Relaxed surfaces of BaTi3Sb4 (Fmmm)

Miller indices refer to the conventional cell with roughly a = 5.8 Å, b = 10.1 Å, c = 25.5 Å. A slab's termination, or an adsorbate's site, needn't be the most stable one. Unless it was free, the lattice is the bulk crystal's, which may come from another functional.

A (001) slab (2 Ba, 8 Sb and 6 Ti atoms), relaxed in r2SCAN+rVV10:
16
Lattice="5.8961 0 0 2.9179 5.1235 0 0 0 26.1063" pbc="T T F"
Ba 0 0 7.918
Sb 2.939 1.708 8.632
Sb 5.875 3.415 8.632
Ti 2.948 0 10.836
Ti 1.459 2.562 10.836
Ti 4.407 2.562 10.838
Sb 0 0 11.388
Sb 2.935 1.706 13.053
Sb 5.879 3.417 13.053
Sb 0 0 14.718
Ti 2.948 0 15.27
Ti 1.459 2.562 15.27
Ti 4.407 2.562 15.268
Sb 2.939 1.708 17.474
Sb 5.875 3.415 17.474
Ba 0 0 18.188

A (001) slab with Sb8Ti6 beyond the crystal's formula (6 Ba, 32 Sb and 24 Ti atoms), relaxed in r2SCAN+rVV10:
62
Lattice="5.8961 0 0 0.0603 10.2469 0 0 0 39.0765" pbc="T T F"
Ba -0.001 0 7.843
Sb 2.951 1.779 8.624
Sb 0.021 3.47 8.606
Sb 5.933 6.778 8.606
Sb 3.005 8.468 8.624
Ti 2.947 0 10.837
Ti 1.488 2.564 10.849
Ti 4.436 2.564 10.839
Ti 5.926 5.124 10.843
Ti 1.519 7.684 10.839
Ti 4.467 7.684 10.849
Sb 5.895 0 11.333
Sb 2.978 5.124 11.278
Sb 2.969 1.706 13.055
Sb 5.902 3.426 13.059
Sb 0.052 6.822 13.059
Sb 2.985 8.542 13.055
Sb 5.895 0.001 14.722
Sb 2.976 5.124 14.651
Ti 1.486 2.557 15.247
Ti 4.468 7.692 15.248
Ti 2.946 0.001 15.278
Ti 4.437 2.557 15.28
Ti 5.924 5.125 15.28
Ti 1.516 7.692 15.281
Sb 2.935 1.721 17.47
Sb 0.04 3.404 17.468
Sb 5.912 6.845 17.469
Sb 3.019 8.528 17.471
Ba 2.977 5.127 18.183
Ba 5.954 10.246 18.214
Ba 1.492 2.563 20.862
Ba 4.468 7.682 20.893
Sb 4.45 0.84 21.607
Sb 4.427 4.281 21.605
Sb 1.533 5.964 21.608
Sb 1.509 9.405 21.609
Ti 0.004 0.005 23.829
Ti 2.948 0.005 23.797
Ti 4.439 2.561 23.799
Ti 0.034 5.116 23.795
Ti 2.978 5.117 23.828
Ti 1.521 7.684 23.796
Sb 1.491 2.561 24.354
Sb 4.469 7.684 24.426
Sb 4.416 0.856 26.022
Sb 4.461 4.267 26.021
Sb 1.497 5.986 26.017
Sb 1.543 9.382 26.017
Sb 1.49 2.561 27.744
Sb 4.468 7.685 27.798
Ti 4.438 2.561 28.239
Ti 0.03 5.124 28.238
Ti 2.978 5.125 28.228
Ti 1.52 7.685 28.234
Ti 0.062 10.245 28.228
Ti 3.01 10.245 28.238
Sb 4.435 0.783 30.452
Sb 4.441 4.34 30.452
Sb 1.512 6.031 30.471
Sb 1.528 9.339 30.471
Ba 1.49 2.561 31.233

A (001) slab with Ba2Sb2 beyond the crystal's formula (4 Ba, 10 Sb and 6 Ti atoms), relaxed in r2SCAN+rVV10:
20
Lattice="5.8961 0 0 2.9179 5.1235 0 0 0 32.0716" pbc="T T F"
Ba 0 0 8.374
Sb 2.925 1.7 9.333
Sb 5.889 3.423 9.333
Sb 0 0 11.57
Ti 2.948 0 11.599
Ti 1.459 2.562 11.599
Ti 4.407 2.562 11.568
Sb 2.966 1.724 13.843
Sb 5.848 3.399 13.843
Ba 0 0 14.801
Ba 4.407 2.562 17.271
Sb 1.441 0.838 18.229
Sb 7.373 4.286 18.229
Ti 0 0 20.504
Ti 2.948 0 20.472
Ti 1.459 2.562 20.472
Sb 4.407 2.562 20.502
Sb 1.482 0.861 22.739
Sb 7.332 4.262 22.739
Ba 4.407 2.562 23.698
